Relaxed crystal structures

Ag3TaS4 (P-43n), relaxed in r2SCAN:
{"group": "P-43n", "cell": {"a": 7.094}, "sites": [["Ag", "6d", 0.25, 0, 0.5], ["Ta", "2a", 0, 0, 0], ["S", "8e", 0.1868, 0.1868, 0.1868]]}
